Relaxed structures from a DFT study of the etch step (*O)3Si(OH) + HF(g) → (*O)3SiF + H2O(g) (HF replacing OH, with a neighbouring group of the surface as the proton's relay) on amorphous SiO2 with 4.1 OH per nm²

They can include metastable forms and reference structures, such as a clean host or a free molecule. Learned potentials proposed many of the starting structures, and made any amorphous part.

A slab (FH11O59Si29), relaxed in r2SCAN+rVV10 with the first 34 atoms held:
100
Lattice="12.0481 0 0 -0.1842 12.0409 0 0 0 25" pbc="T T F"
H 6.495 8.504 6
H 1.397 2.37 6.221
H 5.891 4.253 6.189
H 11.44 11.547 6.235
O 0.269 11.591 6.618
O 0.771 2.226 6.933
O 8.161 3.645 7.092
H 10.633 4.226 7.212
Si 6.606 3.958 7.436
Si 6.571 8.685 7.449
Si 0.771 0.764 7.654
O 7.192 10.182 7.744
H 2.94 4.14 7.884
Si 9.444 3.98 8.027
O 5.941 2.668 8.148
O 7.549 7.546 8.092
O 5.076 8.57 8.086
O 2.237 0.405 8.21
O 6.488 5.182 8.481
O 9.145 0.083 8.704
O 11.695 0.874 8.784
O 9.067 5.368 8.81
O 3.884 10.753 8.875
O 9.703 2.679 8.951
Si 7.654 6.183 8.968
Si 7.948 10.878 9.001
Si 3.326 0.06 9.347
Si 10.2 1.178 9.301
Si 4.285 9.267 9.312
O 8.806 9.659 9.647
O 2.968 8.441 9.835
O 6.863 11.426 10.101
O 5.329 9.28 10.562
O 2.308 11.819 10.685
Si 3.016 4.296 9.33
O 3.012 5.892 9.458
O 4.472 1.164 9.66
Si 5.363 2.516 9.668
O 4.389 3.751 9.987
O 1.814 3.582 10.151
O 7.312 6.423 10.531
Si 2.848 7.019 10.573
O 6.524 2.616 10.817
O 10.334 1.089 10.903
Si 9.2 9.467 11.214
O 1.406 6.781 11.276
O 11.732 3.269 11.532
O 10.684 9.989 11.502
O 4.137 7.027 11.572
Si 1.301 3.308 11.667
O 8.995 7.956 11.712
Si 7.104 11.481 11.703
O 9.04 3.177 11.764
Si 10.455 2.364 11.905
Si 4.959 8.399 11.911
Si 7.612 2.437 12.005
Si 7.65 7.079 11.962
Si 2.006 0.276 12.143
O 7.94 0.857 12.082
O 8.185 10.363 12.102
O 1.946 1.91 12.219
O 0.326 11.783 12.369
O 6.407 7.998 12.492
O 1.693 4.569 12.637
Si 1.17 6.118 12.747
O 5.856 11.29 12.714
Si 11.428 10.567 12.815
O 3.967 9.252 12.853
O 7.929 6.024 13.143
O 11.709 6.144 13.338
O 2.756 11.611 13.268
O 10.716 1.835 13.398
O 0.23 9.317 13.372
O 7.159 2.775 13.536
O 1.964 7.171 13.71
O 10.355 11.226 13.87
Si 3.355 10.263 13.962
Si 1.16 8.436 14.379
H 7.997 10.31 14.426
Si 5.952 11.231 14.361
Si 10.361 0.694 14.48
Si 8.251 6.396 14.71
O 9.697 7.139 14.733
Si 7.42 1.805 14.82
O 7.133 10.225 14.846
O 6.273 0.695 14.916
O 8.826 1.02 14.907
Si 11.197 6.556 14.855
O 2.277 9.483 14.89
O 4.564 10.678 14.938
H 7.009 8.236 15.182
O 7.104 7.294 15.384
O 0.138 7.735 15.421
O 8.476 5.034 15.561
O 11.358 0.757 15.744
O 11.254 5.274 15.835
H 7.746 4.485 15.86
H 10.375 4.916 16.028
F 7.266 2.723 16.1
H 11.495 1.592 16.196
